Relaxed point defects in Bi4GeTe7 (P-3m1)

Each is one defect in a periodic cell, named by the atoms that it adds and removes. Nearby atoms may have rearranged, and its site needn't be the most stable one. Unless it was free, the lattice is the bulk crystal's, which may come from another functional.

One Te vacancy (Bi28Ge7Te48, charge -1, atomic moments summing to 0.7 μB), relaxed in r2SCAN+rVV10:
83
Lattice="8.718 7.55 0 10.8975 -3.775 0 -4.359 0 -24.4483" pbc="T T T"
Ge -4.347 -0.001 -24.441
Ge 0.002 0.005 -24.428
Ge 4.356 0.004 -24.442
Ge 2.189 3.788 -24.446
Ge 6.544 3.778 -24.437
Ge 10.909 3.778 -24.43
Te 4.348 -2.527 -22.8
Te 2.176 1.247 -22.801
Te 6.53 1.25 -22.801
Te 10.89 1.25 -22.797
Te -2.183 1.251 -22.797
Te 4.352 5.019 -22.799
Te 8.714 5.026 -22.798
Bi 2.195 -1.263 -20.707
Bi 6.556 -1.264 -20.702
Bi 0.011 2.51 -20.705
Bi 4.371 2.506 -20.704
Bi 8.725 2.509 -20.706
Bi 13.083 2.514 -20.704
Bi 6.546 6.285 -20.706
Te -0.005 -0.032 -18.97
Te 4.361 -0.032 -18.964
Te 8.72 -0.029 -18.964
Te 2.177 3.748 -18.971
Te 6.53 3.746 -18.969
Te 10.891 3.75 -18.973
Te 15.254 3.748 -18.97
Te 8.72 -2.531 -16.021
Te 2.183 1.281 -16.044
Te 6.553 1.274 -16.014
Te 10.912 1.298 -16.033
Te 8.692 5.046 -16.004
Te 13.07 5.045 -16.012
Te 4.351 5.059 -16.002
Bi 6.535 -1.266 -14.307
Bi 10.899 -1.264 -14.338
Bi 2.113 -1.216 -14.264
Bi 4.395 2.514 -14.303
Bi 13.078 2.55 -14.268
Bi 8.799 2.567 -14.24
Bi 6.507 6.251 -14.187
Te 4.354 -0.024 -12.257
Te 8.738 -0.004 -12.273
Te -0.041 0.033 -12.24
Te 6.532 3.717 -12.237
Te 2.181 3.766 -12.243
Te 10.892 3.813 -12.232
Te 15.245 3.79 -12.24
Bi 2.194 1.256 -10.214
Bi 10.929 1.302 -10.198
Bi 4.385 5.019 -10.195
Bi 8.661 5.047 -10.202
Bi 8.57 -2.273 -10.092
Bi 6.608 0.905 -10.135
Bi 13.196 5.17 -10.038
Te 10.893 -1.246 -8.493
Te 4.418 2.414 -8.514
Te 8.68 2.455 -8.505
Te 13.096 2.537 -8.478
Te 10.87 6.272 -8.482
Te 6.501 6.375 -8.494
Te 4.387 0.016 -5.473
Te 8.688 0.018 -5.473
Te 13.089 0.025 -5.463
Te 6.535 3.816 -5.457
Te 10.893 3.808 -5.456
Te 15.255 3.851 -5.472
Te -0.001 0.038 -5.449
Bi 8.704 -2.492 -3.728
Bi 2.177 1.268 -3.729
Bi 6.532 1.272 -3.727
Bi 10.893 1.265 -3.745
Bi 15.249 1.278 -3.729
Bi 8.709 5.046 -3.723
Bi 13.073 5.056 -3.732
Te 6.536 -1.241 -1.638
Te 10.913 -1.246 -1.642
Te 4.361 2.546 -1.642
Te 8.727 2.529 -1.638
Te 13.066 2.527 -1.643
Te 17.434 2.53 -1.637
Te 10.899 6.312 -1.632
Ge 13.077 0.017 0

One Te vacancy (Bi28Ge7Te48, charge +1, atomic moments summing to 0.6 μB), loosely relaxed in r2SCAN+rVV10:
83
Lattice="8.718 7.55 0 10.8975 -3.775 0 -4.359 0 -24.4483" pbc="T T T"
Ge 6.54 -3.768 -24.428
Ge -0.008 0.002 -24.415
Ge 4.354 0.007 -24.43
Ge 8.72 0.008 -24.424
Ge 2.182 3.779 -24.431
Ge 6.536 3.78 -24.424
Ge 10.904 3.781 -24.423
Te 4.353 -2.522 -22.783
Te -2.186 1.25 -22.784
Te 2.175 1.25 -22.784
Te 6.531 1.251 -22.779
Te 10.895 1.251 -22.78
Te 4.36 5.025 -22.785
Te 8.717 5.027 -22.779
Bi 2.184 -1.264 -20.716
Bi 6.547 -1.263 -20.717
Bi 0.008 2.51 -20.725
Bi 4.363 2.511 -20.723
Bi 8.724 2.507 -20.721
Bi 13.086 2.515 -20.72
Bi 6.547 6.285 -20.712
Te 0 -0.023 -18.976
Te 4.361 -0.021 -18.982
Te 8.719 -0.028 -18.987
Te 2.171 3.75 -18.993
Te 6.531 3.748 -18.987
Te 10.895 3.749 -18.987
Te 15.251 3.75 -18.977
Te 4.365 -2.488 -16.054
Te 8.722 -2.497 -16.064
Te 2.197 1.291 -16.075
Te 6.537 1.265 -16.064
Te 10.894 1.264 -16.076
Te 4.335 5.048 -16.065
Te 8.705 5.05 -16.094
Bi 2.181 -1.236 -14.393
Bi 8.689 2.483 -14.388
Bi 6.516 6.283 -14.363
Bi 6.547 -1.279 -14.292
Bi 10.899 -1.241 -14.325
Bi 4.341 2.517 -14.303
Bi 13.083 2.503 -14.322
Te 4.328 0.008 -12.293
Te 8.748 0.018 -12.295
Te 15.254 3.739 -12.298
Te 2.18 3.768 -12.266
Te -0.093 0.016 -12.174
Te 6.563 3.701 -12.192
Te 10.938 3.843 -12.17
Bi 8.739 -2.521 -10.263
Bi 6.539 1.209 -10.269
Bi 13.015 4.969 -10.299
Bi 2.206 1.247 -10.186
Bi 10.887 1.223 -10.161
Bi 4.349 5.024 -10.179
Bi 8.689 5.02 -10.095
Te 10.866 -1.305 -8.476
Te 8.68 2.447 -8.458
Te 4.392 2.468 -8.48
Te 13.063 2.517 -8.467
Te 6.503 6.329 -8.453
Te 10.929 6.256 -8.459
Te 4.386 0.022 -5.451
Te 8.692 0.024 -5.453
Te 15.256 3.848 -5.459
Te 0.005 0.037 -5.438
Te 13.081 0.035 -5.444
Te 6.537 3.817 -5.44
Te 10.896 3.813 -5.436
Bi 8.706 -2.497 -3.694
Bi 2.174 1.27 -3.702
Bi 6.531 1.275 -3.694
Bi 10.889 1.271 -3.708
Bi 15.247 1.281 -3.699
Bi 8.706 5.049 -3.698
Bi 13.071 5.051 -3.695
Te 6.541 -1.237 -1.615
Te 10.907 -1.239 -1.611
Te 4.361 2.543 -1.61
Te 8.729 2.539 -1.613
Te 13.078 2.533 -1.614
Te 17.438 2.531 -1.615
Te 10.901 6.315 -1.611

One Te vacancy (Bi28Ge7Te48, charge +2), relaxed in HSE06:
83
Lattice="8.718 7.55 0 10.8975 -3.775 0 -4.359 0 -24.4483" pbc="T T T"
Ge 6.541 -3.77 -24.435
Ge -0.014 0.005 -24.427
Ge 4.361 0.001 -24.435
Ge 8.721 -0.001 -24.436
Ge 2.183 3.776 -24.437
Ge 6.536 3.781 -24.434
Ge 10.899 3.779 -24.436
Te 4.349 -2.53 -22.797
Te -2.186 1.245 -22.798
Te 2.175 1.243 -22.798
Te 6.532 1.242 -22.792
Te 10.89 1.241 -22.793
Te 4.358 5.02 -22.795
Te 8.715 5.025 -22.795
Bi 0.012 2.505 -20.75
Bi 4.365 2.504 -20.752
Bi 2.187 -1.274 -20.743
Bi 6.545 -1.268 -20.746
Bi 8.726 2.503 -20.748
Bi 13.085 2.504 -20.749
Bi 6.548 6.277 -20.741
Te 0 -0.039 -19.027
Te 4.362 -0.03 -19.033
Te 8.717 -0.036 -19.038
Te 2.174 3.74 -19.038
Te 6.536 3.744 -19.036
Te 10.895 3.739 -19.037
Te 15.248 3.736 -19.029
Te 8.727 5.059 -16.057
Te 4.39 -2.494 -16.023
Te 8.716 -2.453 -16.042
Te 2.197 1.288 -16.015
Te 6.519 1.276 -16.04
Te 10.907 1.26 -16.025
Te 4.34 5.039 -16.02
Bi 2.256 -1.263 -14.405
Bi 8.671 2.47 -14.431
Bi 6.508 6.366 -14.432
Bi 6.547 -1.251 -14.271
Bi 10.896 -1.208 -14.291
Bi 4.316 2.504 -14.27
Bi 13.117 2.491 -14.277
Te 4.345 0.001 -12.256
Te 8.742 0.014 -12.258
Te 15.256 3.754 -12.278
Te -0.052 -0.026 -12.154
Te 13.072 0.001 -12.245
Te 6.572 3.771 -12.157
Te 10.92 3.809 -12.137
Bi 6.539 1.472 -10.374
Bi 8.922 -2.626 -10.337
Bi 12.888 4.898 -10.317
Bi 2.25 1.256 -10.15
Bi 10.876 1.193 -10.128
Bi 4.32 5.079 -10.148
Bi 8.72 5.016 -10.023
Te 10.909 -1.336 -8.472
Te 4.39 2.532 -8.491
Te 13.028 2.505 -8.456
Te 2.213 -1.284 -8.439
Te 8.693 2.451 -8.446
Te 6.52 6.306 -8.446
Te 0.002 0.036 -5.383
Te 4.372 0.032 -5.381
Te 8.705 0.032 -5.381
Te 13.076 0.039 -5.395
Te 6.54 3.817 -5.382
Te 10.892 3.813 -5.383
Te 15.256 3.829 -5.383
Bi 8.705 -2.496 -3.67
Bi 2.17 1.276 -3.679
Bi 6.528 1.274 -3.67
Bi 10.89 1.274 -3.68
Bi 15.244 1.278 -3.673
Bi 8.705 5.05 -3.668
Bi 13.069 5.049 -3.671
Te 6.542 -1.241 -1.612
Te 10.908 -1.243 -1.613
Te 4.362 2.546 -1.613
Te 8.728 2.533 -1.607
Te 13.073 2.53 -1.613
Te 17.434 2.53 -1.61
Te 10.902 6.313 -1.609

One Te vacancy (Bi28Ge7Te48, charge +1, atomic moments summing to 0.6 μB), relaxed in HSE06:
83
Lattice="8.718 7.55 0 10.8975 -3.775 0 -4.359 0 -24.4483" pbc="T T T"
Ge 6.541 -3.768 -24.436
Ge -0.01 0.006 -24.425
Ge 4.356 0.005 -24.437
Ge 8.719 0.007 -24.438
Ge 2.183 3.781 -24.439
Ge 6.533 3.781 -24.432
Ge 10.9 3.78 -24.431
Te 4.349 -2.524 -22.801
Te -2.186 1.25 -22.801
Te 2.175 1.248 -22.803
Te 10.891 1.25 -22.798
Te 6.534 1.251 -22.798
Te 4.359 5.027 -22.798
Te 8.715 5.031 -22.798
Bi 2.188 -1.267 -20.742
Bi 6.548 -1.266 -20.744
Bi 0.011 2.508 -20.748
Bi 4.368 2.509 -20.748
Bi 8.726 2.505 -20.746
Bi 13.085 2.511 -20.745
Bi 6.549 6.282 -20.739
Te 0.001 -0.03 -19.033
Te 4.363 -0.025 -19.035
Te 8.718 -0.033 -19.041
Te 2.174 3.745 -19.042
Te 6.536 3.746 -19.038
Te 10.897 3.746 -19.038
Te 15.252 3.746 -19.035
Te 4.359 -2.481 -15.997
Te 8.718 -2.506 -15.999
Te 2.194 1.307 -16.028
Te 6.552 1.272 -16.012
Te 10.893 1.266 -16.024
Te 8.707 5.049 -16.039
Te 4.333 5.057 -16.017
Bi 2.19 -1.229 -14.384
Bi 8.688 2.479 -14.365
Bi 6.549 -1.282 -14.266
Bi 10.891 -1.231 -14.306
Bi 4.34 2.518 -14.277
Bi 13.089 2.5 -14.3
Bi 6.51 6.271 -14.333
Te 4.33 0.009 -12.279
Te 8.742 0.018 -12.285
Te 15.249 3.747 -12.286
Te 2.177 3.769 -12.262
Te -0.097 0.022 -12.163
Te 6.561 3.701 -12.194
Te 10.945 3.85 -12.158
Bi 8.801 -2.553 -10.303
Bi 6.54 1.247 -10.29
Bi 12.968 4.945 -10.323
Bi 2.214 1.242 -10.192
Bi 10.886 1.222 -10.169
Bi 4.353 5.019 -10.195
Bi 8.687 5.01 -10.109
Te 10.881 -1.31 -8.512
Te 8.683 2.441 -8.498
Te 4.392 2.47 -8.528
Te 13.062 2.503 -8.515
Te 6.507 6.314 -8.496
Te 10.918 6.251 -8.502
Te 0 0.041 -5.386
Te 4.368 0.038 -5.383
Te 8.706 0.039 -5.384
Te 13.078 0.041 -5.393
Te 6.539 3.821 -5.384
Te 10.894 3.818 -5.385
Te 15.254 3.831 -5.384
Bi 8.704 -2.492 -3.675
Bi 2.165 1.277 -3.678
Bi 6.526 1.277 -3.675
Bi 10.893 1.279 -3.684
Bi 15.244 1.278 -3.674
Bi 8.705 5.053 -3.673
Bi 13.068 5.055 -3.676
Te 6.543 -1.235 -1.611
Te 10.908 -1.238 -1.614
Te 8.727 2.539 -1.608
Te 13.073 2.535 -1.614
Te 17.434 2.536 -1.611
Te 4.364 2.551 -1.613
Te 10.9 6.317 -1.609

One Te vacancy (Bi28Ge7Te48), relaxed in HSE06:
83
Lattice="8.718 7.55 0 10.8975 -3.775 0 -4.359 0 -24.4483" pbc="T T T"
Ge -4.349 0 -24.44
Ge -0.003 0.001 -24.427
Ge 4.354 0.003 -24.44
Ge 6.537 3.774 -24.433
Ge 10.911 3.773 -24.428
Te 4.35 -2.526 -22.809
Te -2.184 1.245 -22.805
Te 2.177 1.242 -22.81
Te 6.534 1.25 -22.804
Te 10.894 1.249 -22.803
Te 4.36 5.023 -22.805
Te 8.719 5.027 -22.805
Bi 2.194 -1.271 -20.742
Bi 6.555 -1.271 -20.735
Bi 0.015 2.504 -20.743
Bi 4.374 2.505 -20.743
Bi 8.73 2.501 -20.744
Bi 13.089 2.507 -20.739
Bi 6.555 6.279 -20.737
Te 0.005 -0.033 -19.033
Te 4.364 -0.028 -19.032
Te 8.722 -0.036 -19.037
Te 2.176 3.743 -19.037
Te 6.539 3.739 -19.036
Te 10.9 3.744 -19.036
Te 15.259 3.743 -19.03
Te 4.361 -2.469 -15.954
Te 8.736 -2.518 -15.957
Te 2.181 1.319 -15.989
Te 10.881 1.301 -15.973
Te 8.692 5.037 -15.964
Te 4.347 5.068 -15.969
Te 6.584 1.296 -15.943
Bi 6.566 -1.28 -14.259
Bi 2.143 -1.215 -14.313
Bi 10.892 -1.244 -14.28
Bi 4.37 2.546 -14.256
Bi 13.066 2.524 -14.278
Bi 8.741 2.524 -14.22
Bi 6.522 6.224 -14.209
Te 15.252 3.763 -12.255
Te -0.078 0.036 -12.17
Te 4.333 0.013 -12.25
Te 8.73 0.018 -12.247
Te 6.545 3.715 -12.207
Te 2.181 3.777 -12.231
Te 10.952 3.868 -12.161
Bi 13.123 5.058 -10.271
Bi 8.654 -2.461 -10.239
Bi 6.53 0.996 -10.196
Bi 2.178 1.245 -10.189
Bi 10.909 1.27 -10.151
Bi 4.373 4.99 -10.173
Bi 8.682 5.006 -10.142
Te 10.849 -1.282 -8.518
Te 4.4 2.416 -8.526
Te 8.668 2.426 -8.506
Te 13.101 2.538 -8.515
Te 10.925 6.249 -8.523
Te 6.506 6.34 -8.509
Te 0.001 0.039 -5.394
Te 4.367 0.034 -5.391
Te 8.706 0.035 -5.396
Te 13.081 0.036 -5.404
Te 6.539 3.817 -5.396
Te 10.897 3.815 -5.396
Te 15.257 3.827 -5.391
Bi 8.706 -2.492 -3.688
Bi 2.164 1.275 -3.684
Bi 6.53 1.271 -3.687
Bi 10.9 1.275 -3.697
Bi 15.247 1.27 -3.684
Bi 8.708 5.049 -3.686
Bi 13.07 5.052 -3.69
Te 6.543 -1.239 -1.619
Te 10.911 -1.242 -1.618
Te 4.366 2.547 -1.618
Te 8.728 2.536 -1.615
Te 13.072 2.528 -1.62
Te 17.437 2.53 -1.617
Te 10.901 6.315 -1.616
Ge 13.084 0.008 0
Ge 6.551 3.782 0.001

One Te vacancy (Bi28Ge7Te48, charge -1, atomic moments summing to 0.7 μB), relaxed in HSE06:
83
Lattice="8.718 7.55 0 10.8975 -3.775 0 -4.359 0 -24.4483" pbc="T T T"
Ge 0 0.004 -24.431
Ge 6.542 3.776 -24.443
Ge 10.911 3.778 -24.434
Te 4.344 -2.527 -22.819
Te -2.187 1.246 -22.813
Te 2.173 1.243 -22.819
Te 6.528 1.245 -22.817
Te 10.892 1.247 -22.816
Te 4.353 5.019 -22.815
Te 8.709 5.024 -22.818
Bi 2.196 -1.268 -20.744
Bi 6.553 -1.27 -20.732
Bi 0.013 2.506 -20.739
Bi 4.375 2.507 -20.736
Bi 8.73 2.506 -20.741
Bi 13.088 2.511 -20.739
Bi 6.549 6.284 -20.738
Te 0 -0.036 -19.03
Te 4.355 -0.034 -19.026
Te 8.718 -0.034 -19.031
Te 2.175 3.743 -19.03
Te 6.539 3.741 -19.029
Te 10.896 3.744 -19.033
Te 15.256 3.741 -19.023
Te 8.723 -2.523 -15.971
Te 2.165 1.282 -16
Te 6.538 1.273 -15.969
Te 10.912 1.313 -15.984
Te 13.077 5.043 -15.97
Te 8.69 5.049 -15.94
Te 4.352 5.062 -15.947
Bi 6.532 -1.27 -14.292
Bi 10.905 -1.26 -14.326
Bi 4.39 2.51 -14.281
Bi 13.086 2.555 -14.25
Bi 2.119 -1.212 -14.23
Bi 8.805 2.579 -14.226
Bi 6.501 6.252 -14.147
Te 8.739 -0.007 -12.259
Te -0.027 0.033 -12.233
Te 4.357 -0.024 -12.242
Te 6.522 3.721 -12.235
Te 2.178 3.764 -12.225
Te 10.879 3.812 -12.224
Te 15.245 3.79 -12.233
Bi 6.651 0.943 -10.18
Bi 2.217 1.26 -10.217
Bi 10.938 1.291 -10.197
Bi 4.389 5.019 -10.196
Bi 8.65 5.059 -10.205
Bi 8.587 -2.255 -10.142
Bi 13.151 5.125 -10.076
Te 4.434 2.406 -8.552
Te 10.886 -1.253 -8.527
Te 8.684 2.457 -8.541
Te 13.092 2.522 -8.504
Te 10.874 6.257 -8.516
Te 6.503 6.384 -8.54
Te -0.006 0.038 -5.406
Te 4.361 0.038 -5.407
Te 8.705 0.036 -5.41
Te 13.081 0.033 -5.417
Te 6.537 3.818 -5.412
Te 10.895 3.814 -5.407
Te 15.253 3.824 -5.407
Bi 8.704 -2.49 -3.704
Bi 2.16 1.279 -3.698
Bi 6.529 1.279 -3.702
Bi 10.902 1.276 -3.709
Bi 15.25 1.265 -3.698
Bi 8.708 5.05 -3.699
Bi 13.072 5.059 -3.707
Te 6.537 -1.239 -1.63
Te 10.906 -1.244 -1.628
Te 4.36 2.545 -1.631
Te 8.722 2.532 -1.629
Te 13.067 2.527 -1.629
Te 17.434 2.53 -1.627
Te 10.895 6.313 -1.624
Ge 0.013 -0.002 0.002
Ge 8.713 0.009 0.002
Ge 13.078 0.017 -0.007
Ge 6.549 3.786 -0.004

One Te vacancy (Bi28Ge7Te48, charge -2), relaxed in HSE06:
83
Lattice="8.718 7.55 0 10.8975 -3.775 0 -4.359 0 -24.4483" pbc="T T T"
Te 4.364 -2.527 -22.836
Te -2.164 1.26 -22.837
Te 2.192 1.252 -22.846
Te 6.544 1.25 -22.838
Te 10.919 1.258 -22.833
Te 4.376 5.028 -22.831
Te 8.728 5.025 -22.838
Bi 2.193 -1.265 -20.756
Bi 0.017 2.507 -20.764
Bi 4.37 2.507 -20.752
Bi 8.729 2.508 -20.754
Bi 6.551 -1.275 -20.735
Bi 13.097 2.505 -20.749
Bi 6.552 6.289 -20.743
Te 0.016 -0.018 -19.041
Te 4.367 -0.031 -19.037
Te 8.736 -0.03 -19.044
Te 2.191 3.746 -19.041
Te 6.55 3.748 -19.04
Te 15.273 3.746 -19.024
Te 10.903 3.753 -19.048
Te 4.406 -2.511 -16.002
Te 8.783 -2.446 -15.991
Te 2.238 1.287 -16
Te 6.518 1.255 -16.014
Te 4.388 5.051 -15.994
Te 8.65 5.146 -16.005
Te 11.004 1.356 -15.929
Bi 6.548 -1.202 -14.313
Bi 4.371 2.504 -14.254
Bi 13.086 2.572 -14.285
Bi 6.587 6.303 -14.274
Bi 2.086 -1.263 -14.201
Bi 10.996 -1.319 -14.245
Bi 8.763 2.498 -14.156
Te 8.809 0.04 -12.375
Te 0.028 0.005 -12.304
Te 4.359 -0.04 -12.29
Te 6.552 3.822 -12.261
Te 10.842 3.763 -12.338
Te 2.23 3.765 -12.221
Te 15.519 4.038 -11.794
Bi 6.633 0.954 -10.35
Bi 10.955 1.115 -10.109
Bi 2.155 1.255 -10.141
Bi 4.498 4.969 -10.101
Bi 8.651 4.989 -10.082
Bi 13.065 4.966 -10.055
Bi 7.248 -2.008 -9.339
Te 4.496 2.296 -8.57
Te 10.922 -1.311 -8.475
Te 8.7 2.367 -8.536
Te 13.11 2.424 -8.442
Te 6.562 6.155 -8.377
Te 10.822 6.291 -8.405
Te 13.101 0.022 -5.457
Te -0.002 0.043 -5.436
Te 4.379 0.03 -5.431
Te 8.712 0.026 -5.442
Te 6.545 3.797 -5.449
Te 10.906 3.817 -5.438
Te 15.272 3.832 -5.437
Bi 8.705 -2.496 -3.722
Bi 15.237 1.239 -3.729
Bi 2.156 1.269 -3.719
Bi 6.537 1.28 -3.729
Bi 10.92 1.279 -3.738
Bi 8.696 5.045 -3.738
Bi 13.078 5.057 -3.726
Te 13.081 2.525 -1.659
Te 6.551 -1.244 -1.641
Te 10.935 -1.235 -1.645
Te 4.383 2.548 -1.648
Te 8.746 2.525 -1.646
Te 17.464 2.538 -1.64
Te 10.907 6.312 -1.647
Ge 4.334 -0.012 -0.004
Ge 8.707 0.014 -0.018
Ge 13.084 0.002 -0.02
Ge 6.545 3.781 -0.016
Ge 10.9 3.756 -0.011
Ge 15.279 3.792 -0.005
Ge 8.712 7.54 -0.032
